Relaxed structures from a DFT study of interstitial O near the interface of amorphous SiO2 on amorphous InGaZnO4

They can include metastable forms and reference structures, such as a clean host or a free molecule. Learned potentials proposed many of the starting structures, and made any amorphous part.

A periodic cell (Ga40In40O301Si70Zn40), relaxed in HSE06:
491
Lattice="11 11 0 -11 11 0 0 0 26.3236" pbc="T T T"
Si -1.696 10.066 0.078
Si 9.317 10.105 0.087
O -3.391 9.954 0.152
O 7.629 9.998 0.169
Zn 0.289 6.015 0.31
O -1.252 11.546 0.342
O 9.755 11.581 0.39
O -4.263 12.898 0.402
O 6.683 12.912 0.398
O 1.525 7.555 0.486
O 1.531 18.503 0.496
Zn -2.127 13.159 0.572
Zn 8.794 13.158 0.58
O -6.3 14.777 0.551
O 4.603 14.752 0.563
Zn 0.439 16.799 0.587
O 2.252 2.48 0.728
Ga -4.724 11.159 0.702
Ga 6.276 11.171 0.728
O 2.141 13.513 0.713
O -1.589 6.185 0.83
O -8.868 10.462 0.808
O 2.196 10.488 0.806
In -5.667 5.811 0.89
In 5.451 5.832 0.915
O -1.462 17.065 0.97
O -4.463 7.506 1.112
O 6.691 7.49 1.106
O -1.035 9.065 1.195
O -0.996 20.076 1.165
O 0.559 4.586 1.69
In -2.488 7.655 1.83
In -2.343 18.611 1.891
Ga 0.928 19.729 1.908
Zn 3.254 3.777 1.963
Ga 0.921 8.674 1.96
Zn 2.982 14.866 1.984
O -2.104 3.184 2.205
In -9.091 12.014 2.204
In 1.91 12.003 2.194
O -1.935 14.223 2.168
O 1.047 15.737 2.194
O 1.714 4.931 2.492
O -4.936 10.777 2.463
O 6.051 10.776 2.485
O 4.487 5.435 2.707
Zn -6.355 9.361 2.734
O 4.308 16.406 2.672
O -8.299 8.442 2.835
Zn 4.627 9.374 2.757
Ga -0.473 3.554 2.865
O 2.733 8.445 2.852
Ga -0.301 14.599 2.868
O -0.01 7.435 3.1
O 0.76 10.227 3.12
O -10.244 10.262 3.126
O -0.045 18.491 3.086
O -4.981 13.832 3.208
O 5.933 13.823 3.201
O 0.42 2.024 3.294
O -7.466 10.891 3.341
O 0.417 12.974 3.283
O 3.51 10.925 3.359
O -7.821 13.449 3.444
O 3.089 13.524 3.449
Zn 7.777 13.44 3.532
Zn -3.12 13.472 3.451
Zn 3.697 6.96 3.731
O -2.855 8.542 3.653
O 8.182 8.548 3.674
Ga -5.349 15.514 3.842
Ga 5.537 15.507 3.795
Zn 3.656 17.986 3.754
O -3.995 5.6 3.941
Zn -3.586 10.302 3.859
Zn 7.403 10.286 3.873
Zn 0.8 16.911 3.903
Zn 0.838 5.917 4.043
In -5.964 12.188 4.014
In 5.016 12.181 4.039
O -3.896 16.62 3.96
Ga -8.748 9.834 4.149
Ga 2.247 9.832 4.164
O -2.44 11.835 4.249
O -5.864 8.197 4.277
O 5.165 8.209 4.287
O 8.56 11.813 4.273
O -0.636 4.525 4.469
O -0.615 15.508 4.51
In -0.345 0.623 4.656
In -1.047 8.153 4.748
In -0.357 11.61 4.657
In -1.032 19.179 4.795
Zn -4.161 7.386 4.874
Zn 6.866 7.398 4.886
O 2.417 17.13 4.944
O 2.499 6.194 5.022
Ga -8.416 13.21 5.184
Ga 2.553 13.197 5.188
O -4.837 10.877 5.266
O 6.157 10.881 5.281
In -2.59 4.932 5.378
O -9.249 11.572 5.391
O 1.73 11.558 5.405
In -2.542 15.942 5.409
O -6.199 15.573 5.478
O 4.757 15.569 5.464
O 7.302 14.149 5.585
O -3.681 14.174 5.613
O -8.363 9.016 5.713
O 2.647 9.029 5.731
O -0.465 9.825 5.703
O -0.422 20.848 5.739
O -2.386 6.944 5.819
O -6.724 12.878 5.917
O 4.248 12.875 5.92
O -2.375 17.965 5.872
Zn -5.942 9.312 5.98
Zn 5.057 9.303 5.994
O 0.223 7.006 6.087
O 0.205 18.022 6.113
O 1.888 3.583 6.235
O -0.875 1.87 6.307
Zn -0.103 3.656 6.329
Ga 3.199 4.981 6.33
O -0.883 12.857 6.313
O 1.877 14.556 6.279
Ga 3.152 15.979 6.295
In 7.945 12.248 6.379
In -3.056 12.258 6.366
Zn -0.112 14.647 6.358
Ga 1.937 7.516 6.529
Ga 1.905 18.533 6.53
Ga 5.643 14.516 6.748
Ga -5.325 14.515 6.758
O -4.754 7.948 6.962
O 6.244 7.946 6.983
In -9.002 10.493 7.246
O -1.53 4.782 7.269
In 2.009 10.483 7.264
O -1.525 15.787 7.31
O 3.027 6.376 7.505
Ga -0.97 6.626 7.486
O -2.815 10.518 7.456
O 8.184 10.508 7.464
O 3.009 17.382 7.455
Ga -0.978 17.641 7.515
Zn -0.949 9.821 7.585
O 4.259 10.148 7.586
O -6.747 10.15 7.569
Ga -6.49 11.971 7.65
O -4.857 12.828 7.617
O 6.135 12.835 7.611
Zn -0.95 20.831 7.614
O -4.395 4.904 7.667
Ga 4.508 11.968 7.664
O -4.402 15.907 7.706
Ga 7.54 8.846 7.913
Ga -3.46 8.853 7.893
O -6.996 14.882 7.914
O 4.005 14.889 7.912
O -1.771 8.121 8.243
O 1.597 8.619 8.188
O -8.253 12.264 8.171
O 2.746 12.259 8.188
O 1.603 19.629 8.188
Zn -0.623 1.665 8.34
O -1.766 19.135 8.29
Zn -5.29 6.624 8.392
Zn 5.695 6.627 8.406
O 0.317 10.975 8.448
Zn -0.633 12.651 8.35
O 8.494 13.225 8.444
Ga 2.408 3.018 8.481
O -10.675 10.989 8.457
O -2.505 13.229 8.458
Ga 2.401 14.02 8.464
Ga -3.028 4.024 8.6
Ga -3.026 15.027 8.623
O 0.575 3.263 8.739
O 0.566 14.255 8.747
O 0.369 6.169 8.778
O 0.377 17.169 8.79
In 2.296 6.973 9.422
Ga -4.19 12.482 9.41
Ga 6.809 12.484 9.408
In 2.301 17.973 9.408
O -6.636 7.638 9.504
O 4.362 7.644 9.529
O -4.145 9.121 9.597
O 6.854 9.124 9.615
Ga -0.208 4.688 9.654
In -6.245 9.62 9.71
In 4.759 9.623 9.73
O -5.972 11.712 9.683
O 5.031 11.718 9.686
Ga -0.21 15.685 9.659
Zn -6.161 15.093 9.844
Zn 4.832 15.083 9.835
O -2.043 4.888 9.918
O -4.371 14.299 9.943
O 6.631 14.305 9.93
O -2.042 15.891 9.942
Zn 0.921 9.642 9.989
Zn 0.932 20.648 9.993
O -7.87 14.013 10.267
O 3.122 14.017 10.259
O -4.695 6.128 10.429
O -4.7 17.126 10.447
O 3.502 5.557 10.584
O 3.501 16.559 10.573
O -8.134 10.12 10.754
O 2.86 10.123 10.755
O -3.336 11.719 10.843
O 7.672 11.721 10.836
In -2.653 9.693 10.903
In 8.355 9.687 10.912
O -0.694 10.345 10.857
O 10.312 10.343 10.862
In -7.83 12.115 11.02
In 3.155 12.12 11.01
O 1.39 7.996 11.104
O 1.395 18.994 11.1
Ga -3.056 5.829 11.212
Ga -3.059 16.835 11.23
O 0.54 4.969 11.323
Ga -6.208 6.732 11.316
Ga 4.788 6.735 11.33
O 0.54 15.969 11.327
O -1.218 2.498 11.445
O -1.225 13.496 11.447
Zn 2.375 4.281 11.534
Zn 2.375 15.285 11.529
O -2.008 7.258 11.678
O -2.015 18.27 11.684
In -3.251 13.65 11.822
In 7.755 13.648 11.816
Ga -0.401 0.888 11.861
Ga -0.407 11.888 11.861
O 1.298 1.577 12
O 1.291 12.577 12
O -6.243 8.477 12.068
O 4.756 8.485 12.076
In 0.138 6.9 12.356
O -5.268 13.495 12.362
O 5.739 13.496 12.357
In 0.137 17.903 12.352
Zn -0.422 3.832 12.619
O -3.384 4.625 12.57
Zn -0.425 14.831 12.618
O -3.389 15.626 12.583
In -8.295 8.906 12.734
In 2.703 8.911 12.737
O -3.422 9.475 12.813
O 7.578 9.483 12.823
O 4.58 5.707 13.086
O -7.374 12.133 13.086
O 3.623 12.138 13.075
O 4.582 16.704 13.074
O 2.204 6.854 13.389
O -1.061 11.032 13.425
O 9.943 11.035 13.427
O 2.205 17.851 13.389
O 2.471 4.167 13.465
Zn -2.484 7.891 13.532
Ga -5.237 9.19 13.531
Ga 5.761 9.197 13.539
Si 5.134 12.542 13.548
O 2.473 15.166 13.461
Zn -2.484 18.898 13.542
Si -5.862 12.536 13.555
O -0.755 16.491 13.65
O -0.738 5.488 13.661
O -0.592 8.374 13.705
O -5.056 11.126 13.669
O 5.94 11.133 13.675
O -0.589 19.375 13.707
O -9.62 10.115 13.766
O 1.376 10.117 13.768
Zn -3.078 11.19 13.759
Zn 7.921 11.195 13.766
Si 3.131 5.619 13.903
In -5.024 15.224 13.899
In 5.98 15.226 13.889
Si 3.135 16.617 13.897
In 1.924 2.059 14.004
O -2.755 13.087 14.01
In 1.924 13.061 14.003
O 8.245 13.092 14.008
O -0.124 2.681 14.151
Si -0.157 9.863 14.157
O -0.125 13.683 14.152
Si -0.153 20.864 14.158
O -4.324 7.771 14.419
O 6.673 7.777 14.426
O -6.905 9.217 14.519
O 4.09 9.219 14.521
O -5.853 13.54 14.79
O 5.135 13.549 14.781
Si -1.515 2.54 14.976
Si -1.516 13.539 14.977
Si -1.225 5.444 15.199
Si -1.233 16.444 15.191
O -2.328 6.634 15.415
O -2.334 17.634 15.419
O -1.892 4.016 15.54
O -4.628 5.308 15.519
O 3.423 5.639 15.492
O -1.897 15.016 15.537
O -4.637 16.313 15.526
O 3.436 16.636 15.485
Si -3.973 6.73 15.627
Si -3.98 17.733 15.633
O -0.639 10.01 15.714
O -0.633 21.013 15.717
O -8.881 12.994 15.974
O 2.108 12.988 15.975
O 0.044 5.682 16.149
Si -6.927 9.692 16.082
Si 4.065 9.686 16.086
O 0.047 16.683 16.127
O -1.264 1.537 16.212
O -1.262 12.537 16.213
O -5.616 10.613 16.28
O 5.384 10.595 16.287
O -8.243 10.502 16.52
O 2.751 10.499 16.521
O -3.103 10.782 16.474
O 7.9 10.775 16.47
Si -1.494 11.002 16.656
Si 9.508 11.003 16.655
Si 3.597 5.119 17.019
Si 3.6 16.123 17.016
O -4.318 7.389 17.056
O 6.673 7.392 17.062
O 4.242 8.449 17.091
O -6.742 8.459 17.091
Si -8.522 11.988 17.145
Si 2.47 11.983 17.147
O -6.609 14.738 17.075
O 4.387 14.738 17.083
Si -4.488 11.196 17.25
Si 6.514 11.189 17.248
O -4.688 12.791 17.421
O 6.31 12.784 17.402
O 2.1 4.959 17.639
Si 0.586 5.517 17.646
O 2.099 15.98 17.629
Si 0.578 16.519 17.627
Si -5.713 7.495 17.872
Si 5.275 7.495 17.877
Si 4.956 13.517 17.942
O 4.464 6.111 17.966
O -7.212 12.413 18.015
O 3.786 12.406 18.008
Si -6.044 13.527 17.951
O 4.47 17.115 17.959
O -1.076 10.755 18.184
O 9.923 10.766 18.186
O -9.726 11.913 18.22
O 1.272 11.909 18.229
O 0.57 7.004 18.29
O 0.532 18.004 18.278
O -0.402 4.559 18.506
O -0.403 15.541 18.472
O -4.537 10.529 18.721
O 6.472 10.534 18.726
Si -0.075 0.71 19.046
Si -0.082 11.702 19.049
O -0.901 2.079 19.281
O -5.251 8.074 19.321
O 5.736 8.083 19.323
O -0.92 13.067 19.272
O -5.669 14.095 19.427
O 5.343 14.062 19.425
O 2.598 8.133 19.603
O 2.567 19.131 19.575
Si 1.164 7.392 19.725
Si -0.664 14.578 19.74
Si 1.133 18.391 19.71
Si -0.672 3.588 19.766
Si -5.133 9.601 19.89
Si 5.868 9.607 19.893
O -6.66 9.952 20.318
O 4.346 9.975 20.327
O 3.095 14.986 20.406
O 3.087 3.957 20.471
O 0.169 8.396 20.506
O -10.735 11.034 20.462
O 0.251 11.032 20.471
O 1.346 17.034 20.547
O 0.15 19.398 20.503
O 1.38 6.041 20.569
O 0.61 3.558 20.733
O -1.935 4.097 20.668
O 0.636 14.526 20.681
Si -6.325 14.843 20.678
Si 4.669 14.817 20.662
O -1.895 15.116 20.666
Si -7.689 8.829 20.838
O 5.197 5.368 20.859
Si 3.327 8.849 20.864
O 5.228 16.326 20.859
Si 1.764 4.585 21.117
Si 1.765 15.578 21.071
O -4.27 9.794 21.231
O 6.732 9.778 21.236
Si 0.6 9.726 21.335
Si 0.599 20.727 21.327
O -6.995 7.64 21.705
O 4.044 7.686 21.749
O -8.828 9.59 21.694
O 2.175 9.607 21.705
Si -6.019 6.4 22.036
O -6.03 14.02 22.034
O 4.901 13.976 22.021
Si 4.995 6.42 22.064
Si -2.242 3.947 22.248
O -4.553 6.984 22.327
Si -2.174 14.982 22.252
O 6.475 6.945 22.388
O -3.451 14.046 22.515
O 7.473 14.021 22.503
O 1.917 4.751 22.71
O -0.183 9.792 22.725
O 1.926 15.724 22.663
O -0.175 20.819 22.719
O -2.12 8.014 22.822
Si -4.251 10.368 22.76
Si 6.756 10.359 22.762
O -2.114 19.054 22.829
O -4.904 11.844 22.859
O 6.048 11.809 22.87
O -0.927 3.379 22.989
O -2.544 5.394 22.98
Si -4.874 13.439 22.987
Si 6.056 13.407 22.986
O -0.843 14.442 22.987
O -2.453 16.428 22.98
O -2.673 10.576 23.105
O 8.332 10.619 23.079
Si -3.206 6.883 23.162
Si -3.155 17.888 23.194
O 4.364 5.599 23.339
O 4.36 16.586 23.321
Si -1.578 9.438 23.407
Si 9.425 9.483 23.4
O 6.119 9.337 23.811
O -4.946 9.372 23.795
Si 2.923 5.085 23.911
Si 2.903 16.089 23.876
Si -0.482 3.503 24.545
O -5.19 13.893 24.512
O 5.735 13.869 24.508
Si -0.433 14.461 24.556
O 2.324 17.386 24.672
O 2.982 3.721 24.795
O 2.367 6.364 24.759
O -3.538 6.928 24.756
O 0.735 13.377 24.803
O 2.943 14.742 24.79
O -3.429 17.917 24.799
O 0.718 2.475 24.864
O -0.233 5.057 24.982
O -1.323 9.355 24.991
O -1.321 20.426 24.984
O -8.198 9.114 25.055
O 2.857 9.115 25.064
O -8.075 11.938 25.069
O 2.997 11.963 25.09
O -0.104 15.95 25.155
O -1.861 14.199 25.311
Si 2.24 2.4 25.434
O -1.877 3.226 25.356
Si 2.239 13.395 25.42
In -2.409 5.29 25.545
In -4.885 8.471 25.59
In 6.207 8.479 25.625
In -2.282 16.297 25.613
Si 2.769 7.617 25.715
Si 2.711 18.602 25.672
Si -7.865 10.51 25.863
Si 3.189 10.519 25.864
O -6.741 7.285 26.141
Si -5.005 14.223 26.078
Si 5.897 14.214 26.078
O 4.312 7.311 26.213
O -4.198 4.57 26.279
O -6.252 10.348 26.302
O 4.796 10.339 26.294
O -4.092 15.566 26.306

A periodic cell (Ga40In40O301Si70Zn40, charge -1, net moment 1 μB), relaxed in HSE06:
491
Lattice="11 11 0 -11 11 0 0 0 26.3236" pbc="T T T"
O -4.153 15.556 0.003
O -3.421 9.973 0.142
Si 9.302 10.049 0.136
Si -1.727 10.057 0.074
O -6.346 10.335 0.118
O 7.633 10.018 0.171
O -1.268 11.531 0.347
O -4.308 12.891 0.377
O 6.744 12.903 0.402
O 1.545 7.496 0.519
Zn -2.181 13.127 0.546
O 1.594 18.444 0.539
Zn -2.113 2.249 0.621
Zn 0.476 5.718 0.602
O 9.805 11.494 0.628
O -6.385 14.757 0.561
O 4.671 14.759 0.559
Zn 0.439 16.792 0.601
O 2.192 2.391 0.653
O -9.09 10.424 0.701
Ga -4.78 11.16 0.715
Ga 6.265 11.181 0.733
O 2.181 13.502 0.717
O 2.158 10.462 0.814
In -5.574 5.79 0.938
In 5.379 5.803 0.941
O -0.122 2.877 0.965
O -1.433 6.002 1.005
O -1.47 17.007 1.03
O -4.286 7.414 1.099
O 6.661 7.464 1.11
O -1.029 19.959 1.131
O -1.035 9.043 1.158
In 0.785 0.965 1.575
In -2.331 7.557 1.911
Ga 0.922 8.702 1.925
In -2.389 18.547 1.924
Ga 0.973 19.69 1.929
Zn 2.947 3.702 1.983
Zn 3.001 14.885 1.983
O -1.912 14.205 2.12
O 1.172 4.81 2.246
In 1.909 12.007 2.199
O 1.062 15.729 2.196
O -2.054 3.236 2.303
O -4.899 10.816 2.481
O 6.043 10.784 2.486
O 4.362 5.472 2.691
O 4.308 16.436 2.674
Ga -0.273 3.615 2.774
O -8.297 8.564 2.824
Zn 4.612 9.386 2.758
Zn -6.386 9.494 2.774
Ga -0.301 14.602 2.849
O 2.707 8.461 2.857
O -0.054 7.49 3.094
O 0.744 10.251 3.115
O -0.031 18.482 3.09
O 0.635 21.286 3.056
O 5.949 13.848 3.216
O -4.919 13.87 3.178
O 0.448 13.003 3.312
O 0.535 2.049 3.413
O 3.501 10.934 3.356
O -7.401 11.005 3.436
Zn -3.092 13.477 3.417
O 3.116 13.533 3.438
Zn 7.796 13.477 3.571
O -7.595 13.873 3.645
O -2.831 8.552 3.662
O 8.159 8.553 3.667
Zn 3.635 18.078 3.728
Zn 3.671 6.986 3.756
Zn -3.571 10.319 3.84
Ga -5.508 15.488 3.814
Ga 5.528 15.531 3.806
O -3.999 5.623 3.925
Zn 0.839 5.912 3.893
Zn 7.396 10.298 3.884
O -4.002 16.603 3.941
Zn 0.782 16.901 3.918
In 5.008 12.205 4.031
In -5.953 12.298 4.031
Ga -8.794 10.068 4.09
Ga 2.227 9.846 4.165
O -2.414 11.851 4.227
O -5.859 8.247 4.269
O 5.139 8.231 4.289
O 8.545 11.826 4.29
O -0.619 4.541 4.465
O -0.663 15.515 4.481
In -0.364 0.683 4.71
In -0.356 11.624 4.663
In -1.05 8.173 4.795
In -1.038 19.198 4.774
Zn -4.168 7.41 4.86
Zn 6.829 7.377 4.869
O 2.42 17.168 4.909
O 2.422 6.177 4.982
Ga -8.446 13.248 5.111
Ga 2.539 13.222 5.171
In -2.555 4.948 5.326
O 6.142 10.902 5.282
O -4.783 10.952 5.279
O -9.273 11.617 5.407
O 1.736 11.571 5.4
In -2.614 15.936 5.377
O 4.746 15.597 5.468
O -6.188 15.669 5.523
O -8.464 9.093 5.632
O -3.718 14.165 5.645
O 7.296 14.187 5.609
O 2.619 9.027 5.726
O -0.438 9.846 5.732
O -0.482 20.878 5.728
O -2.412 6.952 5.83
O -2.389 17.956 5.829
Zn -5.926 9.382 5.941
O 4.235 12.9 5.913
Zn 5.051 9.317 5.99
O -6.754 12.911 5.964
O 0.183 7.032 6.126
O 0.197 18.033 6.088
O 1.849 14.592 6.229
O -0.912 1.912 6.338
O 1.875 3.564 6.31
Zn -0.115 3.692 6.295
Ga 3.163 4.982 6.3
In -3.098 12.244 6.346
O -0.898 12.866 6.311
Zn -0.146 14.66 6.319
Ga 3.127 16.01 6.274
In 7.921 12.269 6.394
Ga 1.899 7.521 6.521
Ga 1.899 18.586 6.468
Ga 5.628 14.546 6.748
Ga -5.361 14.521 6.764
O -4.771 7.979 6.95
O 6.232 7.954 6.97
In -9.006 10.51 7.232
O -1.564 4.793 7.278
In 1.99 10.493 7.256
O -1.55 15.791 7.281
O 2.998 17.431 7.413
O 2.989 6.377 7.477
Ga -0.998 6.628 7.513
O -6.754 10.163 7.545
O -2.813 10.526 7.47
O 8.156 10.529 7.485
Ga -0.994 17.636 7.477
Zn -0.955 9.831 7.608
O 4.244 10.163 7.572
Ga -6.51 11.989 7.649
Ga 4.492 11.985 7.643
O -4.869 12.83 7.643
O 6.11 12.863 7.614
Zn -0.969 20.842 7.607
O -4.441 4.92 7.705
O -4.413 15.914 7.719
Ga -3.473 8.864 7.887
Ga 7.526 8.852 7.899
O -6.999 14.896 7.929
O 3.964 14.921 7.904
O 1.594 8.632 8.201
O -8.263 12.249 8.239
O 2.736 12.274 8.181
O 1.593 19.647 8.168
O -1.789 8.131 8.264
Zn -0.644 12.665 8.332
O -1.781 19.134 8.255
Zn -0.638 1.685 8.351
Ga 2.385 3.025 8.438
Zn -5.318 6.649 8.364
Zn 5.692 6.618 8.392
O -10.693 11 8.441
O 0.315 10.992 8.456
O -2.51 13.232 8.468
O 8.468 13.235 8.46
Ga 2.392 14.032 8.476
Ga -3.038 4.043 8.589
Ga -3.033 15.025 8.607
O 0.563 14.264 8.746
O 0.557 3.258 8.775
O 0.35 6.175 8.8
O 0.359 17.175 8.767
In 2.29 6.971 9.41
Ga -4.192 12.483 9.413
Ga 6.793 12.5 9.411
In 2.284 17.986 9.37
O -6.649 7.647 9.492
O 4.359 7.643 9.508
O -4.16 9.125 9.592
O 6.842 9.122 9.605
Ga -0.218 15.696 9.646
Ga -0.221 4.686 9.667
In -6.259 9.627 9.689
In 4.746 9.624 9.705
O -5.975 11.707 9.702
O 5.024 11.718 9.682
Zn -6.175 15.083 9.828
Zn 4.829 15.115 9.815
O -2.058 4.889 9.928
O 6.615 14.317 9.939
O -2.048 15.886 9.934
Zn 0.925 9.641 9.984
O -4.375 14.302 9.951
Zn 0.923 20.653 9.969
O -7.887 14.03 10.255
O 3.128 14.023 10.264
O -4.709 6.139 10.435
O -4.7 17.137 10.449
O 3.489 5.573 10.585
O 3.483 16.575 10.558
O -8.15 10.119 10.745
O 2.862 10.125 10.753
O 10.302 10.347 10.847
O -3.332 11.719 10.849
O 7.657 11.733 10.844
In -2.656 9.686 10.882
In 8.342 9.705 10.888
O -0.695 10.334 10.857
In -7.847 12.122 10.973
In 3.164 12.123 11.007
O 1.392 7.997 11.107
O 1.385 18.994 11.082
Ga -3.071 5.84 11.213
Ga -3.062 16.833 11.221
O 0.531 4.974 11.334
Ga -6.225 6.742 11.305
Ga 4.785 6.737 11.32
O 0.533 15.97 11.317
O -1.224 2.504 11.447
Zn 2.369 4.285 11.525
O -1.219 13.494 11.451
Zn 2.371 15.297 11.521
O -2.014 7.265 11.672
O -2.008 18.26 11.676
Ga -0.407 0.891 11.847
Ga -0.405 11.882 11.85
In -3.245 13.665 11.804
In 7.749 13.671 11.805
O 1.29 1.573 11.989
O 1.294 12.568 11.996
O -6.255 8.48 12.067
O 4.749 8.482 12.076
In 0.133 17.902 12.338
In 0.134 6.901 12.352
O -5.253 13.503 12.369
O 5.74 13.5 12.368
Zn -0.421 3.831 12.626
O -3.393 4.639 12.578
Zn -0.42 14.83 12.617
O -3.381 15.632 12.585
In -8.304 8.914 12.711
In 2.7 8.908 12.729
O -3.433 9.477 12.794
O 7.571 9.482 12.799
O 4.579 5.705 13.082
O -7.374 12.136 13.05
O 3.627 12.139 13.076
O 4.57 16.704 13.069
O 2.2 6.855 13.395
O -1.058 11.031 13.42
O 9.942 11.034 13.414
O 2.199 17.859 13.383
O 2.466 4.169 13.46
Zn -2.488 7.9 13.522
Ga -5.241 9.193 13.523
Ga 5.761 9.196 13.53
Si -5.869 12.537 13.543
O 2.462 15.171 13.456
Zn -2.485 18.901 13.521
Si 5.136 12.542 13.554
O -0.754 5.491 13.658
O -0.598 8.373 13.705
O -5.061 11.128 13.672
O 5.942 11.132 13.68
Zn -3.082 11.203 13.702
Zn 7.922 11.205 13.717
O -0.738 16.488 13.655
O -0.593 19.375 13.695
O -9.622 10.114 13.764
O 1.377 10.11 13.771
Si 3.13 5.619 13.898
In -5.027 15.219 13.89
In 5.968 15.231 13.887
Si 3.125 16.623 13.893
In 1.932 2.056 13.984
O -2.755 13.087 14.008
In 1.924 13.061 13.995
O 8.248 13.093 14.005
Si -0.156 20.863 14.146
O -0.119 2.678 14.154
Si -0.158 9.861 14.155
O -0.122 13.678 14.154
O -4.315 7.778 14.417
O 6.685 7.781 14.419
O -6.899 9.217 14.521
O 4.098 9.223 14.525
O -5.877 13.539 14.782
O 5.136 13.548 14.788
Si -1.513 2.536 14.975
Si -1.516 13.532 14.976
Si -1.229 5.441 15.198
Si -1.226 16.439 15.191
O -2.328 6.63 15.432
O -2.327 17.629 15.418
O -1.89 4.011 15.543
O -4.638 5.318 15.516
O 3.429 5.641 15.487
O -1.892 15.011 15.538
O -4.633 16.314 15.514
O 3.426 16.639 15.483
Si -3.973 6.734 15.627
Si -3.971 17.731 15.623
O -0.637 10.008 15.713
O -0.64 21.007 15.704
O -8.864 13 15.956
O 2.124 12.993 15.968
O 0.053 5.677 16.135
Si -6.92 9.69 16.082
Si 4.075 9.691 16.087
O 0.046 16.675 16.141
O -1.265 1.53 16.211
O -1.265 12.531 16.215
O -5.602 10.597 16.299
O 5.391 10.602 16.299
O -8.232 10.51 16.51
O 2.761 10.505 16.525
O -3.092 10.764 16.518
O 7.904 10.767 16.504
Si -1.486 10.996 16.663
Si 9.512 10.995 16.655
Si 3.607 5.124 17.013
Si 3.603 16.125 17.012
O -4.324 7.397 17.054
O 6.68 7.392 17.052
O -6.755 8.457 17.097
O 4.25 8.454 17.095
Si -8.506 11.997 17.128
Si 2.486 11.993 17.142
O -6.597 14.744 17.07
O 4.397 14.744 17.075
Si -4.481 11.19 17.271
Si 6.519 11.194 17.264
O -4.677 12.789 17.416
O 6.321 12.792 17.414
O 2.111 4.971 17.636
Si 0.591 5.513 17.632
O 2.107 15.973 17.635
Si 0.584 16.507 17.637
Si -5.717 7.5 17.873
Si 5.287 7.496 17.871
Si -6.03 13.532 17.942
Si 4.966 13.531 17.943
O 4.475 6.113 17.963
O -7.2 12.421 18.006
O 3.798 12.418 18.009
O 4.472 17.115 17.96
O -1.042 10.747 18.187
O 9.954 10.745 18.178
O -9.709 11.925 18.202
O 1.29 11.927 18.226
O 0.553 7.001 18.279
O 0.537 17.988 18.295
O -0.386 4.538 18.482
O -0.387 15.525 18.488
O 6.463 10.547 18.747
O -4.544 10.548 18.756
Si -0.05 0.699 19.032
Si -0.056 11.699 19.051
O -0.889 2.057 19.267
O -5.252 8.081 19.322
O 5.751 8.081 19.318
O -0.904 13.055 19.287
O -5.65 14.101 19.417
O 5.346 14.089 19.422
O 2.586 8.105 19.602
O 2.574 19.092 19.604
Si -0.639 3.565 19.745
Si 1.14 7.386 19.717
Si 1.127 18.375 19.731
Si -0.644 14.564 19.758
Si -5.148 9.603 19.907
Si 5.86 9.603 19.899
O -6.682 9.943 20.316
O 4.33 9.953 20.319
O -10.688 11.028 20.445
O 3.126 15.037 20.448
O 3.133 4.037 20.455
O 0.157 8.403 20.496
O 0.296 11.031 20.47
O 0.147 19.398 20.506
O 1.326 6.033 20.562
O 1.313 17.026 20.586
O 0.669 3.52 20.682
O -1.887 4.077 20.657
O 0.666 14.508 20.691
Si 4.705 14.847 20.674
Si -6.288 14.856 20.673
O -1.88 15.097 20.677
O 5.292 5.358 20.878
Si -7.682 8.804 20.858
Si 3.325 8.816 20.859
O 5.29 16.348 20.87
Si 1.774 4.59 21.096
Si 1.771 15.579 21.104
Si 0.61 9.719 21.337
O -4.314 9.773 21.27
O 6.706 9.765 21.255
Si 0.612 20.724 21.326
O -6.957 7.637 21.728
O 4.058 7.654 21.73
O -8.825 9.556 21.716
O 2.179 9.564 21.717
O -6.028 14 22.016
O 4.951 13.997 22.023
Si -5.983 6.396 22.068
Si 5.026 6.408 22.076
Si -2.184 3.939 22.241
Si -2.174 14.981 22.263
O -4.535 6.973 22.437
O 6.48 6.972 22.449
O 7.528 14.009 22.49
O -3.458 14.053 22.534
O 1.912 4.755 22.688
O -0.176 9.806 22.723
O 1.919 15.719 22.698
O -0.175 20.844 22.706
O -2.102 8.022 22.798
Si -4.257 10.364 22.793
Si 6.75 10.366 22.773
O -2.474 5.395 22.933
O -4.907 11.841 22.887
O 6.052 11.821 22.869
O -2.098 19.072 22.885
O -0.855 3.405 22.977
Si -4.884 13.44 23
Si 6.105 13.419 22.987
O -0.842 14.444 22.999
O -2.445 16.44 22.959
O -2.669 10.584 23.076
O 8.33 10.636 23.055
Si -3.134 6.856 23.186
Si -3.132 17.891 23.228
O 4.367 5.573 23.324
O 4.373 16.551 23.317
Si -1.578 9.447 23.392
Si 9.432 9.523 23.402
Si 2.921 5.065 23.892
O -4.918 9.384 23.87
O 6.131 9.362 23.85
Si 2.931 16.049 23.895
O -5.23 13.91 24.511
O 5.794 13.88 24.51
Si -0.462 3.413 24.559
Si -0.443 14.468 24.572
O 0.742 2.34 24.734
O 2.976 3.678 24.741
O 2.385 17.327 24.736
O 2.373 6.331 24.754
O -3.379 6.89 24.795
O 0.727 13.387 24.832
O 2.979 14.684 24.776
O -3.397 17.907 24.835
O -1.353 9.364 24.978
O -8.054 11.876 25.035
O -1.284 20.559 24.983
O -0.143 4.914 25.137
O -8.156 9.054 25.087
O 2.834 9.087 25.077
O 2.967 11.923 25.091
O -1.932 3.132 25.242
O -0.127 15.954 25.177
O -1.882 14.193 25.306
Si 2.251 2.342 25.354
Si 2.242 13.369 25.424
In -2.274 5.257 25.642
In -4.77 8.411 25.628
In 6.183 8.452 25.641
Si 2.75 7.582 25.723
In -2.318 16.259 25.681
Si 2.783 18.552 25.721
Si -7.916 10.474 25.893
Si 3.164 10.488 25.876
Si -5.081 14.218 26.093
Si 5.971 14.216 26.081
O -6.656 7.26 26.178
O 4.308 7.296 26.191
O -4.105 4.552 26.302
O 4.775 10.33 26.319
